Relaxed structures from a DFT study of gaseous AlMe(nPr); name: methyl(propyl)aluminium

They can include metastable forms and fragments. An ion may have rearranged or come apart. Learned potentials proposed many of the starting structures.

The neutral form of AlMe(nPr) (1 Al, 4 C and 10 H atoms, doublet), relaxed in ωB97X-D3(BJ):
15
pbc="F F F"
Al -0.534 -1.467 -0.956
C 1.335 -1.298 -1.558
H 1.973 -0.949 -0.726
H 1.772 -2.228 -1.953
H 1.395 -0.529 -2.35
C 0.026 0.403 1.736
C -0.446 1.086 0.451
C -1.41 0.204 -0.358
H 0.574 -0.533 1.517
H -0.828 0.138 2.38
H 0.705 1.044 2.321
H -0.921 2.049 0.711
H 0.433 1.343 -0.166
H -2.328 0.003 0.222
H -1.744 0.733 -1.272

The cation of AlMe(nPr) (1 Al, 4 C and 10 H atoms, charge +1, singlet), relaxed in ωB97X-D3(BJ):
15
pbc="F F F"
Al 0.085 -0.512 -0.815
C 1.406 -1.777 -1.347
H 2.405 -1.312 -1.377
H 1.447 -2.622 -0.638
H 1.183 -2.18 -2.349
C 0.287 0.518 1.326
C -0.99 1.222 0.851
C -1.38 0.694 -0.558
H 1.16 0.738 0.657
H 0.148 -0.591 1.408
H 0.651 0.807 2.323
H -1.795 1.042 1.578
H -0.815 2.308 0.83
H -2.354 0.179 -0.569
H -1.437 1.486 -1.321

The anion of AlMe(nPr) (1 Al, 4 C and 10 H atoms, charge -1, singlet), relaxed in ωB97X-D3(BJ):
15
pbc="F F F"
Al 1.54 1.301 -0.668
C 2.156 1.88 1.196
H 1.306 2.316 1.763
H 2.98 2.616 1.204
H 2.494 0.99 1.768
C -1.871 -1.615 -0.572
C -0.762 -0.697 -1.104
C 0.045 0.046 -0.039
H -1.453 -2.391 0.093
H -2.422 -2.127 -1.384
H -2.604 -1.041 0.022
H -0.074 -1.296 -1.731
H -1.21 0.037 -1.801
H -0.636 0.661 0.591
H 0.511 -0.682 0.661
